Relaxed structures: Fm-3m CsF(110) on R-3m RbErS2(10-14)

3 cells of CsF(110) on 2 of RbErS2(10-14), with [1-10] along [1-210]; the film is strained by −0.3% and −5.0% in the plane and +3.6% along its normal. The learned potential PET-MAD placed the film on the substrate, for up to three pairs of terminations. DFT then relaxed up to 6 Å on each side of the interface, with the rest of the substrate held and the rest of the film rigid, and the same atoms of each slab alone.

The interface (27 Cs, 14 Er, 27 F, 14 Rb and 28 S atoms), relaxed in r2SCAN+rVV10:
110
Lattice="3.9993 0 0 0 17.8001 0 0 0 51.84" pbc="T T F"
S 2.002 0.622 6.642
Rb 0.006 6.866 6.594
S 2.002 9.522 6.642
Rb 0.006 15.766 6.594
Er 0 2.354 7.086
S 2.001 4.267 7.073
Er 0 11.254 7.086
S 2.001 13.167 7.073
S 0.001 2.446 9.731
S 0.001 11.346 9.731
Er 1.999 4.362 9.837
Rb 2.002 8.732 9.825
Er 1.999 13.262 9.837
Rb 2.002 17.632 9.825
S 0 6.201 10.047
S 0 15.101 10.047
S 2 4.314 12.623
S 2 13.214 12.623
Rb 0 1.712 12.852
Er 0 6.162 12.852
Rb 0 10.612 12.852
Er 0 15.062 12.852
S 2 8.009 13.081
S 2 16.91 13.081
S 0 6.111 15.584
S 0 15.011 15.584
Rb 2 3.509 15.813
Er 2 7.959 15.813
Rb 2 12.409 15.813
Er 2 16.859 15.813
S 0 0.906 16.042
S 0 9.807 16.042
S 2 7.908 18.545
S 2 16.808 18.545
Er 0 0.856 18.774
Rb 0 5.306 18.774
Er 0 9.756 18.774
Rb 0 14.206 18.774
S 2 2.704 19.003
S 2 11.604 19.003
S 0.001 0.807 21.529
S 0.001 9.733 21.564
Er 2.001 2.594 21.674
S 0.002 4.515 21.731
Rb 2.001 7.211 21.701
Er 2.001 11.587 21.88
Rb 2.001 15.991 21.882
S 0.001 13.405 22.079
Er 0.002 4.583 24.253
S 2.002 2.781 24.395
S 2.002 11.56 24.685
S 2.002 6.226 24.889
Rb 0.002 8.796 24.887
Er 0.002 13.511 24.913
Rb 0.003 0.361 24.993
S 2.001 15.345 25.074
F 0.002 13.373 27.077
F 0.001 1.286 27.673
Cs 3.996 4.871 27.742
F 0.002 7.847 27.821
Cs 3.996 10.642 27.815
Cs 3.996 16.275 27.88
Cs 2.001 1.658 29.677
F 1.996 4.685 29.785
Cs 1.99 13.525 29.767
Cs 2.001 7.672 29.853
F 1.998 10.679 29.906
F 1.997 16.386 29.962
F 3.993 13.534 31.889
F 3.998 1.698 32.006
Cs 3.996 4.63 32.017
F 3.998 7.62 32.061
Cs 3.998 10.557 32.078
Cs 3.996 16.573 32.072
Cs 1.997 1.685 34.205
F 1.997 4.651 34.205
Cs 1.997 7.618 34.205
F 1.997 10.585 34.205
Cs 1.997 13.551 34.205
F 1.997 16.518 34.205
F 3.997 1.685 36.386
Cs 3.997 4.651 36.386
F 3.997 7.618 36.386
Cs 3.997 10.585 36.386
F 3.997 13.551 36.386
Cs 3.997 16.518 36.386
Cs 1.997 1.685 38.566
F 1.997 4.651 38.566
Cs 1.997 7.618 38.566
F 1.997 10.585 38.566
Cs 1.997 13.551 38.566
F 1.997 16.518 38.566
F 0.003 1.683 40.716
F 0.003 7.616 40.716
F 0.003 13.55 40.716
Cs 3.982 4.651 40.78
Cs 3.982 10.584 40.78
Cs 3.982 16.517 40.78
Cs 2.01 1.691 42.943
Cs 2.01 7.625 42.943
Cs 2.01 13.558 42.943
F 1.989 4.657 43.094
F 1.989 10.59 43.094
F 1.989 16.524 43.094
F 0.011 1.68 44.952
F 0.011 7.613 44.952
F 0.011 13.546 44.952
Cs 3.994 4.652 45.147
Cs 3.994 10.585 45.147
Cs 3.994 16.518 45.147

The strained slab of Fm-3m CsF(110) alone (27 Cs and 27 F atoms), relaxed in r2SCAN+rVV10:
54
Lattice="3.9993 0 0 0 17.8001 0 0 0 30.72" pbc="T T F"
Cs 3.995 4.654 6.654
Cs 3.997 10.588 6.654
Cs 3.994 16.52 6.655
F 3.998 1.686 6.808
F 3.999 7.62 6.806
F 3.995 13.553 6.807
F 1.995 4.654 8.692
F 1.999 10.588 8.691
F 1.994 16.521 8.692
Cs 1.998 1.688 8.823
Cs 1.998 7.621 8.823
Cs 1.995 13.554 8.824
Cs 3.994 4.652 10.995
Cs 0.002 10.584 10.995
Cs 3.99 16.518 10.996
F 3.996 1.685 11.053
F 3.996 7.618 11.052
F 3.994 13.551 11.052
Cs 1.994 1.683 13.195
F 1.994 4.649 13.195
Cs 1.994 7.616 13.195
F 1.994 10.583 13.195
Cs 1.994 13.549 13.195
F 1.994 16.516 13.195
F 3.994 1.683 15.376
Cs 3.994 4.649 15.376
F 3.994 7.616 15.376
Cs 3.994 10.583 15.376
F 3.994 13.549 15.376
Cs 3.994 16.516 15.376
Cs 1.994 1.683 17.556
F 1.994 4.649 17.556
Cs 1.994 7.616 17.556
F 1.994 10.583 17.556
Cs 1.994 13.549 17.556
F 1.994 16.516 17.556
F 0.001 1.681 19.706
F 0.001 7.614 19.706
F 0.001 13.548 19.706
Cs 3.98 4.649 19.77
Cs 3.98 10.582 19.77
Cs 3.98 16.515 19.77
Cs 2.007 1.69 21.933
Cs 2.007 7.623 21.933
Cs 2.007 13.556 21.933
F 1.986 4.655 22.084
F 1.986 10.588 22.084
F 1.986 16.522 22.084
F 0.009 1.678 23.942
F 0.009 7.611 23.942
F 0.009 13.545 23.942
Cs 3.991 4.65 24.137
Cs 3.991 10.583 24.137
Cs 3.991 16.517 24.137
